Relaxed crystal structures

RbCrSnSe4 (Pm), relaxed in r2SCAN+rVV10:
{"group": "Pm", "cell": {"a": 6.497, "b": 3.829, "c": 8.451, "beta": 105.87}, "sites": [["Rb", "1a", 0, 0, 0], ["Cr", "1a", 0.1379, 0, 0.506], ["Sn", "1b", 0.6399, 0.5, 0.5052], ["Se", "1a", 0.5231, 0, 0.6904], ["Se", "1a", 0.7527, 0, 0.3194], ["Se", "1b", 0.0509, 0.5, 0.6802], ["Se", "1b", 0.2288, 0.5, 0.333]]}

RbCrSe2 (R-3m), relaxed in r2SCAN+rVV10:
{"group": "R-3m", "cell": {"a": 3.837, "c": 22.953}, "sites": [["Rb", "3a", 0, 0, 0], ["Cr", "3b", 0, 0, 0.5], ["Se", "6c", 0, 0, 0.2245]]}

RbCrSe (P4/nmm), relaxed in r2SCAN+rVV10:
{"group": "P4/nmm", "origin": 1, "cell": {"a": 4.417, "c": 8.007}, "sites": [["Cr", "2a", 0, 0, 0], ["Se", "2c", 0, 0.5, 0.184], ["Rb", "2c", 0, 0.5, 0.6495]]}

Rb2CrSe2 (Ibam), relaxed in r2SCAN+rVV10:
{"group": "Ibam", "cell": {"a": 7.587, "b": 13.157, "c": 6.47}, "sites": [["Cr", "4a", 0, 0, 0.25], ["Se", "8j", 0.202, 0.0906, 0], ["Rb", "8j", 0.1522, 0.3495, 0]]}

CrSnSe2 (Cmcm), relaxed in r2SCAN+rVV10:
{"group": "Cmcm", "cell": {"a": 7.259, "b": 10.252, "c": 5.478}, "sites": [["Cr", "4a", 0, 0, 0], ["Se", "8g", 0.2377, 0.1194, 0.25], ["Sn", "4c", 0, 0.3251, 0.25]]}

Rb2Cr3Se4 (Cm), relaxed in r2SCAN+rVV10:
{"group": "Cm", "cell": {"a": 6.372, "b": 14.639, "c": 6.137, "beta": 120.58}, "sites": [["Rb", "4b", 0, 0.1713, 0], ["Cr", "2a", 0.0039, 0, 0.5259], ["Cr", "2a", 0.4834, 0, 0.9938], ["Cr", "2a", 0.5167, 0, 0.5094], ["Se", "4b", 0.1738, 0.3816, 0.3338], ["Se", "4b", 0.3306, 0.1187, 0.6545]]}

Rb2Cr3Se4 (Cm), relaxed in r2SCAN:
{"group": "Cm", "cell": {"a": 6.469, "b": 14.946, "c": 6.139, "beta": 120.4}, "sites": [["Rb", "4b", 0, 0.1724, 0], ["Cr", "2a", 0.004, 0, 0.5245], ["Cr", "2a", 0.4845, 0, 0.9946], ["Cr", "2a", 0.5148, 0, 0.5086], ["Se", "4b", 0.176, 0.3844, 0.336], ["Se", "4b", 0.3281, 0.1159, 0.6535]]}
